Relaxed surfaces of YSiAl (P63/mmc)

Miller indices refer to the conventional cell with roughly a = 4.2 Å, c = 15.4 Å. A slab's termination, or an adsorbate's site, needn't be the most stable one. Unless it was free, the lattice is the bulk crystal's, which may come from another functional.

A (10-14) slab (16 Al, 16 Si and 16 Y atoms), relaxed in r2SCAN:
48
Lattice="4.1627 0 0 0 21.5897 0 0 0 24.3114" pbc="T T F"
Al 0 4.399 7.546
Al 2.081 9.766 7.468
Si 0 15.131 7.631
Si 2.081 20.623 7.759
Y 2.081 6.471 8.228
Y 0 11.876 8.19
Y 2.081 17.229 8.173
Al 0 19.506 8.242
Y 0 1.051 8.276
Al 2.081 14.168 8.331
Si 2.081 3.361 8.45
Si 0 8.818 8.453
Al 0 7.23 10.311
Si 2.081 12.619 10.272
Si 0 18.123 10.34
Al 2.081 1.935 10.448
Y 0 14.963 10.739
Y 0 4.167 10.807
Y 2.081 9.558 10.8
Y 2.081 20.347 10.809
Al 2.081 17.213 11.185
Si 0 1.007 11.251
Si 2.081 6.489 11.304
Al 0 11.907 11.294
Al 2.081 4.787 13.017
Si 0 10.205 13.008
Si 2.081 15.686 13.06
Al 0 21.07 13.126
Y 0 7.136 13.511
Y 2.081 12.526 13.504
Y 0 17.936 13.503
Y 2.081 1.73 13.573
Al 0 14.758 13.863
Si 0 4.075 14.039
Al 2.081 9.464 14.001
Si 2.081 20.16 13.972
Si 2.081 7.876 15.859
Si 0 13.333 15.862
Al 0 2.525 15.98
Y 2.081 15.643 16.035
Y 2.081 4.818 16.122
Y 0 10.223 16.084
Al 2.081 18.777 16.069
Y 0 21.055 16.138
Si 0 17.66 16.553
Si 2.081 1.562 16.681
Al 0 6.927 16.844
Al 2.081 12.295 16.765

A (10-13) slab (16 Al, 16 Si and 16 Y atoms), relaxed in r2SCAN with the first 18 atoms held:
48
Lattice="4.1627 0 0 2.0813 19.3686 0 0 0 26.7642" pbc="T T F"
Al 2.081 3.677 11.445
Y 4.163 5.971 11.541
Si 2.081 8.349 11.693
Si 2.081 17.698 12.192
Y 2.081 0.626 12.289
Si 4.163 2.923 12.387
Si 4.163 12.272 12.885
Y 2.081 14.649 13.037
Al 4.163 16.944 13.133
Al 2.081 6.924 13.631
Y 4.163 9.304 13.784
Al 2.081 11.683 13.937
Al 4.163 1.664 14.436
Y 2.081 3.959 14.532
Si 4.163 6.336 14.684
Si 4.163 15.685 15.182
Y 2.081 17.982 15.28
Si 2.081 0.91 15.377
Al 2.081 11.183 7.463
Y 4.163 13.408 7.933
Al 2.081 15.92 7.935
Al 4.163 5.777 8.27
Si 4.163 10.319 8.538
Y 2.081 7.943 8.649
Si 2.081 0.47 9.262
Si 2.081 4.841 9.276
Y 4.163 2.503 9.438
Al 2.081 18.641 9.578
Si 2.081 14.314 9.884
Y 4.163 16.564 10.175
Al 4.163 8.966 10.608
Y 2.081 11.327 10.778
Al 4.163 13.676 10.967
Si 2.081 10.276 15.845
Y 4.163 12.654 16.002
Al 2.081 14.89 16.144
Y 2.081 7.398 16.824
Al 4.163 5.114 16.898
Al 4.163 9.726 16.947
Y 4.163 2.073 17.418
Si 2.081 4.165 17.625
Al 4.163 19.168 17.659
Y 4.163 16.041 18.143
Si 2.081 13.697 18.299
Si 2.081 18.13 18.327
Si 4.163 8.238 18.779
Y 2.081 10.41 18.979
Al 4.163 12.629 19.227

A (10-12) slab (16 Al, 16 Si and 16 Y atoms), relaxed in r2SCAN:
48
Lattice="4.1627 0 0 0 17.6115 0 0 0 28.4562" pbc="T T F"
Si 2.081 1.419 7.849
Y 0 3.437 7.922
Al 0 10.86 8.23
Al 0 0.486 8.659
Si 2.081 9.589 8.946
Al 0 13.452 9.173
Y 2.081 15.915 9.337
Si 2.081 5.135 9.375
Y 0 7.414 9.437
Al 0 4.528 10.608
Si 2.081 13.291 10.667
Y 2.081 2.181 10.827
Si 0 17.382 11.057
Y 0 10.957 11.196
Al 2.081 8.766 11.272
Al 2.081 17.036 12.243
Si 0 8.117 12.338
Y 0 14.642 12.484
Y 2.081 5.861 12.587
Si 0 3.599 12.842
Al 2.081 12.35 12.9
Al 2.081 2.978 13.866
Si 0 11.921 14.067
Y 0 0.704 14.155
Y 2.081 9.528 14.302
Si 2.081 15.923 14.389
Al 0 7.255 14.59
Si 2.081 6.633 15.614
Al 0 15.493 15.556
Y 0 4.371 15.869
Y 2.081 13.202 15.972
Si 2.081 2.115 16.119
Al 0 10.807 16.213
Al 0 1.466 17.185
Y 2.081 16.887 17.26
Si 2.081 10.461 17.399
Y 0 8.051 17.63
Al 2.081 5.704 17.848
Si 0 14.553 17.79
Y 2.081 2.819 19.019
Si 0 5.098 19.081
Y 0 11.928 19.119
Al 2.081 14.391 19.283
Si 0 0.643 19.511
Al 2.081 9.746 19.798
Al 2.081 16.983 20.226
Y 2.081 6.795 20.534
Si 0 8.813 20.607
